Relaxed structures: F-43m BAs(111)B on P63/mmc InGaO3(10-10)

8 cells of BAs(111)B on 2 of InGaO3(10-10), with [10-1] along [1-210]; the film is strained by +2.7% and −1.7% in the plane and +0.0% along its normal. The learned potential PET-MAD placed the film on the substrate, for up to three pairs of terminations. DFT then relaxed up to 6 Å on each side of the interface, with the rest of the substrate held and the rest of the film rigid, and the same atoms of each slab alone.

The interface (64 As, 64 B, 28 Ga, 28 In and 84 O atoms), relaxed in r2SCAN+rVV10:
268
Lattice="6.643 0 0 0 12.0271 0 0 0 56" pbc="T T F"
O 1.665 4.82 7.443
O 4.987 4.82 7.443
O 1.665 1.183 7.451
O 4.986 1.183 7.451
Ga 1.663 3.003 7.794
Ga 4.985 3.003 7.794
In 0.003 0.187 8.489
In 3.324 0.187 8.489
In 0.003 5.812 8.487
In 3.325 5.812 8.487
O -0.001 9.025 8.581
O 3.321 9.025 8.581
O 0.002 3.008 8.681
O 3.324 3.008 8.681
O 1.663 6.902 9.313
O 4.984 6.902 9.313
Ga 1.66 9.018 9.335
Ga 4.982 9.018 9.335
O 1.664 11.135 9.32
O 4.985 11.135 9.32
O 0.002 1.067 10.491
O 3.323 1.067 10.491
O 0.001 4.945 10.491
O 3.323 4.945 10.491
Ga 0 3.006 10.569
Ga 3.322 3.006 10.569
O 1.66 9.018 11.306
O 4.981 9.018 11.306
O 1.661 3.007 11.425
O 4.983 3.007 11.425
In 1.662 6.059 11.36
In 4.983 6.059 11.36
In 1.662 11.98 11.361
In 4.983 11.98 11.361
O 0.001 7.069 12.322
O 3.322 7.069 12.322
Ga 0 9.019 12.288
Ga 3.321 9.019 12.288
O 0.001 10.968 12.323
O 3.322 10.968 12.323
O 1.661 1.052 13.289
O 4.982 1.052 13.289
Ga 1.661 3.007 13.289
Ga 4.982 3.007 13.289
O 1.661 4.962 13.289
O 4.982 4.962 13.289
In 0 0 14.248
In 3.322 0 14.248
O 0 3.007 14.248
O 3.322 3.007 14.248
In 0 6.014 14.248
In 3.322 6.014 14.248
O 0 9.02 14.248
O 3.322 9.02 14.248
O 1.661 7.065 15.207
O 4.982 7.065 15.207
Ga 1.661 9.02 15.207
Ga 4.982 9.02 15.207
O 1.661 10.976 15.207
O 4.982 10.976 15.207
O 0 1.052 16.166
O 3.322 1.052 16.166
Ga 0 3.007 16.166
Ga 3.322 3.007 16.166
O 0 4.962 16.166
O 3.322 4.962 16.166
In 1.661 0 17.125
In 4.982 0 17.125
O 1.661 3.007 17.125
O 4.982 3.007 17.125
In 1.661 6.014 17.125
In 4.982 6.014 17.125
O 1.661 9.02 17.125
O 4.982 9.02 17.125
O 0 7.065 18.083
O 3.322 7.065 18.083
Ga 0 9.02 18.083
Ga 3.322 9.02 18.083
O 0 10.976 18.083
O 3.322 10.976 18.083
O 1.661 1.052 19.042
O 4.982 1.052 19.042
Ga 1.661 3.007 19.042
Ga 4.982 3.007 19.042
O 1.661 4.962 19.042
O 4.982 4.962 19.042
In 0 0 20.001
In 3.322 0 20.001
O 0 3.007 20.001
O 3.322 3.007 20.001
In 0 6.014 20.001
In 3.322 6.014 20.001
O 0 9.02 20.001
O 3.322 9.02 20.001
O 1.661 7.065 20.96
O 4.982 7.065 20.96
Ga 1.661 9.02 20.96
Ga 4.982 9.02 20.96
O 1.661 10.976 20.96
O 4.982 10.976 20.96
O 3.321 1.058 21.89
Ga 0 3.011 21.908
Ga 3.321 3.026 21.909
O 0 4.983 21.907
O 0 1.029 21.976
O 3.322 5.004 21.986
O 1.659 3.019 22.833
O 4.984 3.019 22.833
In 1.611 6.079 22.874
In 5.032 6.079 22.874
O 1.655 9.017 22.886
O 4.985 9.017 22.886
In 1.713 11.991 22.855
In 4.93 11.991 22.855
Ga 6.641 9.02 23.846
Ga 3.32 9.052 23.846
O 3.322 10.955 23.811
O 0 7.106 23.879
O 3.321 7.079 23.888
O 0 10.989 23.877
Ga 1.657 3.024 24.74
Ga 4.986 3.023 24.741
O 1.919 1.034 24.778
O 4.724 1.034 24.779
O 1.404 5.007 24.808
O 5.239 5.007 24.807
In 0 0.536 25.374
In 3.322 5.488 25.407
O 0 2.665 25.48
O 3.321 3.355 25.482
O 6.637 8.724 25.831
O 3.316 9.488 25.85
In -0.001 6.124 26.039
In 3.321 12.025 26.043
O 2.145 7.105 26.656
O 4.485 7.102 26.657
Ga 1.644 9.103 26.741
Ga 4.987 9.101 26.741
O 1.169 11.092 26.755
O 5.46 11.09 26.753
B 3.314 6.874 27.324
B 6.635 11.377 27.408
As 1.648 3.188 28.824
As 4.979 3.188 28.824
As 3.315 0.183 28.899
As 6.636 6.116 28.954
As 6.635 0.218 29.187
As 3.314 6.159 29.202
As 1.649 9.148 29.151
As 4.979 9.148 29.151
B 1.698 1.242 29.662
B 4.93 1.243 29.662
B 3.314 4.091 29.677
B 6.635 4.127 29.654
B 3.314 10.235 29.707
B 1.611 7.157 29.771
B 5.017 7.157 29.771
B 6.636 10.193 29.791
As 6.636 4.197 31.739
As 1.673 1.209 31.757
As 4.956 1.209 31.758
As 3.314 4.189 31.761
As 1.634 7.186 31.827
As 4.995 7.185 31.827
As 3.314 10.232 31.79
As 6.636 10.213 31.843
B 6.636 2.214 32.443
B 3.314 2.219 32.474
B 1.649 5.194 32.474
B 4.979 5.194 32.474
B 3.314 8.223 32.461
B 6.636 8.221 32.5
B 1.659 11.251 32.473
B 4.97 11.251 32.474
As 3.314 2.216 34.54
As 6.636 2.216 34.54
As 1.653 5.223 34.54
As 4.975 5.223 34.54
As 3.314 8.23 34.54
As 6.636 8.23 34.54
As 1.653 11.236 34.54
As 4.975 11.236 34.54
B 3.314 0.225 35.23
B 6.635 0.225 35.23
B 1.653 3.232 35.23
B 4.975 3.232 35.23
B 3.314 6.239 35.23
B 6.635 6.239 35.23
B 1.653 9.245 35.23
B 4.975 9.245 35.23
As 3.314 0.212 37.301
As 6.636 0.212 37.301
As 1.653 3.218 37.301
As 4.975 3.218 37.301
As 3.314 6.225 37.301
As 6.636 6.225 37.301
As 1.653 9.232 37.301
As 4.975 9.232 37.301
B 1.653 1.227 37.99
B 4.975 1.227 37.99
B 3.314 4.234 37.99
B 6.635 4.234 37.99
B 1.653 7.241 37.99
B 4.975 7.241 37.99
B 3.314 10.248 37.99
B 6.635 10.248 37.99
As 1.653 1.214 40.062
As 4.975 1.214 40.062
As 3.314 4.221 40.062
As 6.636 4.221 40.062
As 1.653 7.227 40.062
As 4.975 7.227 40.062
As 3.314 10.234 40.062
As 6.636 10.234 40.062
B 3.314 2.23 40.751
B 6.635 2.23 40.751
B 1.653 5.237 40.751
B 4.975 5.237 40.751
B 3.314 8.243 40.751
B 6.635 8.243 40.751
B 1.653 11.25 40.751
B 4.975 11.25 40.751
As 3.314 2.216 42.823
As 6.636 2.216 42.823
As 1.653 5.223 42.823
As 4.975 5.223 42.823
As 3.314 8.23 42.823
As 6.636 8.23 42.823
As 1.653 11.236 42.823
As 4.975 11.236 42.823
B 3.314 0.225 43.512
B 6.635 0.225 43.512
B 1.653 3.232 43.512
B 4.975 3.232 43.512
B 3.314 6.239 43.512
B 6.635 6.239 43.512
B 1.653 9.245 43.512
B 4.975 9.245 43.512
As 3.313 0.238 45.565
As 6.636 0.244 45.581
As 1.66 3.243 45.572
As 4.969 3.244 45.572
As 3.315 6.257 45.581
As 6.634 6.252 45.565
As 1.647 9.258 45.572
As 4.982 9.256 45.572
B 6.636 4.262 46.214
B 3.315 10.275 46.214
B 1.662 1.261 46.272
B 4.964 1.26 46.27
B 3.313 4.266 46.269
B 1.643 7.274 46.27
B 4.984 7.274 46.272
B 6.635 10.279 46.269
As 1.778 1.308 48.415
As 4.835 1.313 48.411
As 3.309 4.162 48.438
As 6.633 4.274 48.36
As 1.514 7.327 48.411
As 5.1 7.322 48.415
As 6.63 10.175 48.438
As 3.311 10.287 48.36
B 6.628 2.208 48.57
B 1.718 5.335 48.552
B 4.9 5.329 48.555
B 3.306 8.221 48.57
B 1.578 11.342 48.555
B 5.039 11.348 48.552

The strained slab of F-43m BAs(111)B alone (64 As and 64 B atoms), relaxed in r2SCAN+rVV10:
128
Lattice="6.643 0 0 0 12.0271 0 0 0 33.6" pbc="T T F"
B 1.652 1.233 6.658
B 1.653 7.247 6.658
As 4.974 3.271 7.131
As 4.974 9.285 7.129
As 0.02 0.237 7.382
As 3.284 0.237 7.382
As 1.652 3.151 7.4
As 0.02 6.252 7.382
As 3.285 6.251 7.382
As 1.652 9.165 7.399
B 4.973 1.352 8.009
B 3.338 4.182 8.024
B 6.609 4.183 8.024
B 4.974 7.366 8.008
B 3.339 10.195 8.023
B 6.609 10.195 8.023
B 1.653 1.217 8.376
B 1.653 7.231 8.376
As 4.974 1.25 10.12
As 3.31 4.248 10.13
As 6.637 4.248 10.13
As 4.974 7.264 10.12
As 3.31 10.262 10.129
As 6.637 10.262 10.129
As 1.652 1.236 10.321
As 1.652 7.25 10.321
B 4.974 5.272 10.825
B 4.974 11.285 10.825
B 3.335 2.273 10.865
B 6.612 2.273 10.865
B 1.652 5.24 10.873
B 3.335 8.287 10.865
B 6.612 8.287 10.865
B 1.652 11.253 10.873
As 3.313 2.267 12.928
As 6.634 2.267 12.928
As 1.652 5.274 12.928
As 4.973 5.274 12.928
As 3.313 8.281 12.928
As 6.634 8.281 12.928
As 1.652 11.288 12.928
As 4.973 11.288 12.928
B 3.312 0.277 13.617
B 6.634 0.277 13.617
B 1.652 3.283 13.617
B 4.973 3.283 13.617
B 3.312 6.29 13.617
B 6.634 6.29 13.617
B 1.652 9.297 13.617
B 4.973 9.297 13.617
As 3.313 0.263 15.689
As 6.634 0.263 15.689
As 1.652 3.27 15.689
As 4.973 3.27 15.689
As 3.313 6.277 15.689
As 6.634 6.277 15.689
As 1.652 9.283 15.689
As 4.973 9.283 15.689
B 1.652 1.279 16.378
B 4.973 1.279 16.378
B 3.312 4.285 16.378
B 6.634 4.285 16.378
B 1.652 7.292 16.378
B 4.973 7.292 16.378
B 3.312 10.299 16.378
B 6.634 10.299 16.378
As 1.652 1.265 18.45
As 4.973 1.265 18.45
As 3.313 4.272 18.45
As 6.634 4.272 18.45
As 1.652 7.279 18.45
As 4.973 7.279 18.45
As 3.313 10.286 18.45
As 6.634 10.286 18.45
B 3.312 2.281 19.139
B 6.634 2.281 19.139
B 1.652 5.288 19.139
B 4.973 5.288 19.139
B 3.312 8.295 19.139
B 6.634 8.295 19.139
B 1.652 11.301 19.139
B 4.973 11.301 19.139
As 3.313 2.267 21.211
As 6.634 2.267 21.211
As 1.652 5.274 21.211
As 4.973 5.274 21.211
As 3.313 8.281 21.211
As 6.634 8.281 21.211
As 1.652 11.288 21.211
As 4.973 11.288 21.211
B 3.312 0.277 21.9
B 6.634 0.277 21.9
B 1.652 3.283 21.9
B 4.973 3.283 21.9
B 3.312 6.29 21.9
B 6.634 6.29 21.9
B 1.652 9.297 21.9
B 4.973 9.297 21.9
As 3.311 0.289 23.953
As 6.635 0.295 23.968
As 1.659 3.294 23.959
As 4.967 3.295 23.959
As 3.313 6.309 23.968
As 6.633 6.303 23.953
As 1.646 9.309 23.959
As 4.98 9.308 23.959
B 6.635 4.313 24.602
B 3.313 10.327 24.602
B 1.661 1.312 24.66
B 4.963 1.312 24.657
B 3.312 4.317 24.657
B 1.641 7.325 24.657
B 4.982 7.326 24.66
B 6.633 10.331 24.657
As 6.631 4.325 26.747
As 3.31 10.338 26.747
As 1.777 1.36 26.802
As 4.834 1.365 26.798
As 3.307 4.213 26.826
As 1.512 7.378 26.798
As 5.098 7.373 26.802
As 6.629 10.227 26.826
B 1.716 5.386 26.94
B 4.899 5.38 26.943
B 1.577 11.393 26.943
B 5.038 11.399 26.94
B 6.626 2.259 26.958
B 3.305 8.272 26.958

The interface (64 As, 64 B, 28 Ga, 28 In and 84 O atoms), relaxed in r2SCAN+rVV10:
268
Lattice="6.643 0 0 0 12.0271 0 0 0 57.6" pbc="T T F"
O 1.665 1.183 7.19
O 4.986 1.183 7.19
O 1.665 4.82 7.183
O 4.987 4.82 7.183
Ga 1.663 3.003 7.533
Ga 4.985 3.003 7.533
In 0.003 0.187 8.228
In 3.324 0.187 8.228
In 0.003 5.812 8.226
In 3.325 5.812 8.226
O -0.001 9.025 8.321
O 3.321 9.025 8.321
O 0.002 3.008 8.42
O 3.324 3.008 8.42
O 1.663 6.902 9.052
O 4.984 6.902 9.052
Ga 1.66 9.018 9.075
Ga 4.982 9.018 9.075
O 1.664 11.135 9.059
O 4.985 11.135 9.059
O 0.002 1.067 10.23
O 3.323 1.067 10.23
O 0.001 4.945 10.23
O 3.323 4.945 10.23
Ga 0 3.006 10.309
Ga 3.322 3.006 10.309
O 1.66 9.018 11.045
O 4.981 9.018 11.045
In 1.662 6.059 11.099
In 4.983 6.059 11.099
In 1.662 11.98 11.101
In 4.983 11.98 11.101
O 1.661 3.007 11.164
O 4.983 3.007 11.164
Ga 0 9.019 12.028
Ga 3.321 9.019 12.028
O 0.001 7.069 12.061
O 3.322 7.069 12.061
O 0.001 10.968 12.062
O 3.322 10.968 12.062
O 1.661 1.052 13.028
O 4.982 1.052 13.028
Ga 1.661 3.007 13.028
Ga 4.982 3.007 13.028
O 1.661 4.962 13.028
O 4.982 4.962 13.028
In 0 0 13.987
In 3.322 0 13.987
O 0 3.007 13.987
O 3.322 3.007 13.987
In 0 6.014 13.987
In 3.322 6.014 13.987
O 0 9.02 13.987
O 3.322 9.02 13.987
O 1.661 7.065 14.946
O 4.982 7.065 14.946
Ga 1.661 9.02 14.946
Ga 4.982 9.02 14.946
O 1.661 10.976 14.946
O 4.982 10.976 14.946
O 0 1.052 15.905
O 3.322 1.052 15.905
Ga 0 3.007 15.905
Ga 3.322 3.007 15.905
O 0 4.962 15.905
O 3.322 4.962 15.905
In 1.661 0 16.864
In 4.982 0 16.864
O 1.661 3.007 16.864
O 4.982 3.007 16.864
In 1.661 6.014 16.864
In 4.982 6.014 16.864
O 1.661 9.02 16.864
O 4.982 9.02 16.864
O 0 7.065 17.823
O 3.322 7.065 17.823
Ga 0 9.02 17.823
Ga 3.322 9.02 17.823
O 0 10.976 17.823
O 3.322 10.976 17.823
O 1.661 1.052 18.782
O 4.982 1.052 18.782
Ga 1.661 3.007 18.782
Ga 4.982 3.007 18.782
O 1.661 4.962 18.782
O 4.982 4.962 18.782
In 0 0 19.74
In 3.322 0 19.74
O 0 3.007 19.74
O 3.322 3.007 19.74
In 0 6.014 19.74
In 3.322 6.014 19.74
O 0 9.02 19.74
O 3.322 9.02 19.74
O 1.661 7.065 20.699
O 4.982 7.065 20.699
Ga 1.661 9.02 20.699
Ga 4.982 9.02 20.699
O 1.661 10.976 20.699
O 4.982 10.976 20.699
O 0.002 4.963 21.634
O 0.003 1.051 21.676
O 3.32 1.051 21.655
Ga 3.318 3.004 21.672
Ga 6.642 3.012 21.668
O 3.322 4.968 21.661
O 4.981 3.021 22.607
O 1.656 3.088 22.635
In 1.654 5.99 22.606
In 4.993 5.993 22.591
O 1.651 9.018 22.589
O 4.955 9.031 22.616
In 1.669 12.025 22.61
In 4.979 12.012 22.615
O 6.637 7.125 23.433
Ga 3.275 8.949 23.542
Ga 6.636 9.068 23.512
O 3.313 10.899 23.513
O 3.333 7.003 23.62
O 0.019 11.007 23.63
O 1.833 1.064 24.489
O 4.83 1.055 24.53
Ga 4.998 3.029 24.548
O 5.207 4.992 24.522
Ga 1.655 3.023 24.573
O 1.499 5.124 24.632
O 3.321 3.407 25.333
O 0.004 2.675 25.378
In 6.642 6.326 25.429
O 0.075 8.754 25.449
In 3.348 11.863 25.415
In 6.633 0.347 25.486
In 3.417 5.689 25.462
O 3.071 8.981 25.485
O 5.056 10.845 26.147
Ga 4.838 8.949 26.301
O 4.935 7.034 26.37
Ga 1.51 9.467 26.385
O 1.602 11.293 26.447
O 2.117 6.313 27.078
As 6.054 0.29 28.541
As 1.091 3.248 28.477
As 4.36 3.306 28.481
As 0.937 9.255 28.734
As 4.421 9.335 28.715
As 2.589 6.213 28.774
B 2.698 4.228 29.492
B 6.014 10.396 29.526
B 3.643 7.739 29.735
B 0.289 1.773 29.787
B 5.143 1.757 29.764
B 6.032 3.302 29.799
B 1.708 7.714 29.807
B 2.682 9.367 29.763
As 2.698 4.29 31.577
As 6.025 10.321 31.595
As 1.003 1.307 31.669
As 4.399 1.306 31.652
As 6.021 4.211 31.663
As 1.064 7.319 31.703
As 4.314 7.306 31.656
As 2.698 10.222 31.659
B 2.701 2.313 32.295
B 1.04 5.293 32.302
B 4.356 5.291 32.296
B 6.008 8.329 32.301
B 1.042 11.31 32.301
B 4.359 11.311 32.293
B 6.019 2.284 32.468
B 2.7 8.296 32.469
As 2.696 2.31 34.419
As 6.017 2.31 34.419
As 1.035 5.317 34.419
As 4.356 5.317 34.419
As 2.696 8.324 34.419
As 6.017 8.324 34.419
As 1.035 11.331 34.419
As 4.356 11.331 34.419
B 2.695 0.319 35.108
B 6.017 0.319 35.108
B 1.035 3.326 35.108
B 4.356 3.326 35.108
B 2.695 6.333 35.108
B 6.017 6.333 35.108
B 1.035 9.34 35.108
B 4.356 9.34 35.108
As 2.696 0.306 37.18
As 6.017 0.306 37.18
As 1.035 3.313 37.18
As 4.356 3.313 37.18
As 2.696 6.319 37.18
As 6.017 6.319 37.18
As 1.035 9.326 37.18
As 4.356 9.326 37.18
B 1.035 1.322 37.869
B 4.356 1.322 37.869
B 2.695 4.329 37.869
B 6.017 4.329 37.869
B 1.035 7.335 37.869
B 4.356 7.335 37.869
B 2.695 10.342 37.869
B 6.017 10.342 37.869
As 1.035 1.308 39.941
As 4.356 1.308 39.941
As 2.696 4.315 39.941
As 6.017 4.315 39.941
As 1.035 7.322 39.941
As 4.356 7.322 39.941
As 2.696 10.328 39.941
As 6.017 10.328 39.941
B 2.695 2.324 40.63
B 6.017 2.324 40.63
B 1.035 5.331 40.63
B 4.356 5.331 40.63
B 2.695 8.338 40.63
B 6.017 8.338 40.63
B 1.035 11.344 40.63
B 4.356 11.344 40.63
As 2.696 2.31 42.701
As 6.017 2.31 42.701
As 1.035 5.317 42.701
As 4.356 5.317 42.701
As 2.696 8.324 42.701
As 6.017 8.324 42.701
As 1.035 11.331 42.701
As 4.356 11.331 42.701
B 2.695 0.319 43.391
B 6.017 0.319 43.391
B 1.035 3.326 43.391
B 4.356 3.326 43.391
B 2.695 6.333 43.391
B 6.017 6.333 43.391
B 1.035 9.34 43.391
B 4.356 9.34 43.391
As 2.723 0.322 45.447
As 5.989 0.319 45.446
As 1.038 3.377 45.45
As 2.668 6.332 45.446
As 6.045 6.335 45.447
As 4.359 9.39 45.45
As 4.357 3.338 45.502
As 1.036 9.352 45.502
B 1.032 1.358 45.869
B 4.354 7.372 45.869
B 4.355 1.366 46.213
B 2.713 4.354 46.211
B 6.002 4.357 46.213
B 1.034 7.38 46.213
B 2.68 10.371 46.213
B 6.034 10.368 46.211
As 1.031 1.371 47.824
As 4.352 7.385 47.824
As 4.353 1.38 48.422
As 2.719 4.37 48.425
As 5.998 4.372 48.427
As 1.031 7.394 48.422
As 2.677 10.385 48.427
As 6.04 10.383 48.425
B 1.038 5.396 48.616
B 4.359 11.409 48.616
B 2.494 2.254 48.929
B 6.213 2.255 48.926
B 4.359 5.646 48.92
B 2.892 8.269 48.926
B 5.815 8.267 48.929
B 1.038 11.66 48.92
As 1.039 1.391 50.459
As 4.36 7.405 50.459

The strained slab of F-43m BAs(111)B alone (64 As and 64 B atoms), relaxed in r2SCAN+rVV10:
128
Lattice="6.643 0 0 0 12.0271 0 0 0 35.84" pbc="T T F"
As 6.008 0.304 6.915
As 1.058 3.337 6.894
As 4.318 3.339 6.894
As 2.687 6.318 6.915
As 0.996 9.353 6.893
As 4.379 9.351 6.893
B 2.688 4.359 7.902
B 6.009 10.372 7.902
B 0.253 1.795 8.175
B 5.124 1.794 8.176
B 6.009 3.329 8.199
B 1.802 7.807 8.175
B 3.574 7.809 8.175
B 2.687 9.343 8.199
As 2.688 4.33 9.969
As 6.009 10.342 9.969
As 0.989 1.341 10.058
As 4.387 1.339 10.059
As 6.01 4.242 10.063
As 1.065 7.354 10.058
As 4.31 7.353 10.058
As 2.687 10.255 10.063
B 2.688 2.35 10.694
B 1.031 5.329 10.693
B 4.345 5.327 10.693
B 6.008 8.363 10.694
B 1.023 11.342 10.693
B 4.352 11.34 10.693
B 6.009 2.315 10.869
B 2.688 8.329 10.869
As 2.687 2.336 12.816
As 6.009 2.336 12.816
As 1.027 5.343 12.816
As 4.348 5.343 12.816
As 2.687 8.349 12.816
As 6.009 8.349 12.816
As 1.027 11.356 12.816
As 4.348 11.356 12.816
B 2.687 0.345 13.506
B 6.009 0.345 13.506
B 1.026 3.352 13.506
B 4.348 3.352 13.506
B 2.687 6.359 13.506
B 6.009 6.359 13.506
B 1.026 9.365 13.506
B 4.348 9.365 13.506
As 2.687 0.331 15.577
As 6.009 0.331 15.577
As 1.027 3.338 15.577
As 4.348 3.338 15.577
As 2.687 6.345 15.577
As 6.009 6.345 15.577
As 1.027 9.352 15.577
As 4.348 9.352 15.577
B 1.026 1.347 16.267
B 4.348 1.347 16.267
B 2.687 4.354 16.267
B 6.009 4.354 16.267
B 1.026 7.361 16.267
B 4.348 7.361 16.267
B 2.687 10.367 16.267
B 6.009 10.367 16.267
As 1.027 1.334 18.338
As 4.348 1.334 18.338
As 2.687 4.34 18.338
As 6.009 4.34 18.338
As 1.027 7.347 18.338
As 4.348 7.347 18.338
As 2.687 10.354 18.338
As 6.009 10.354 18.338
B 2.687 2.349 19.027
B 6.009 2.349 19.027
B 1.026 5.356 19.027
B 4.348 5.356 19.027
B 2.687 8.363 19.027
B 6.009 8.363 19.027
B 1.026 11.37 19.027
B 4.348 11.37 19.027
As 2.687 2.336 21.099
As 6.009 2.336 21.099
As 1.027 5.343 21.099
As 4.348 5.343 21.099
As 2.687 8.349 21.099
As 6.009 8.349 21.099
As 1.027 11.356 21.099
As 4.348 11.356 21.099
B 2.687 0.345 21.788
B 6.009 0.345 21.788
B 1.026 3.352 21.788
B 4.348 3.352 21.788
B 2.687 6.359 21.788
B 6.009 6.359 21.788
B 1.026 9.365 21.788
B 4.348 9.365 21.788
As 2.715 0.347 23.845
As 5.981 0.344 23.844
As 1.029 3.402 23.847
As 2.66 6.358 23.844
As 6.036 6.361 23.845
As 4.351 9.416 23.847
As 4.349 3.364 23.9
As 1.028 9.377 23.9
B 1.024 1.383 24.266
B 4.346 7.397 24.266
B 4.347 1.392 24.611
B 2.704 4.38 24.608
B 5.994 4.383 24.611
B 1.026 7.406 24.611
B 2.672 10.396 24.611
B 6.026 10.393 24.608
As 1.022 1.397 26.222
As 4.344 7.41 26.222
As 4.345 1.406 26.82
As 2.711 4.395 26.823
As 5.99 4.397 26.825
As 1.023 7.419 26.82
As 2.668 10.411 26.825
As 6.032 10.409 26.823
B 1.03 5.421 27.014
B 4.351 11.435 27.014
B 2.486 2.279 27.327
B 6.205 2.281 27.323
B 4.351 5.672 27.317
B 2.884 8.294 27.323
B 5.807 8.293 27.327
B 1.03 11.685 27.317
As 1.03 1.417 28.857
As 4.352 7.43 28.857
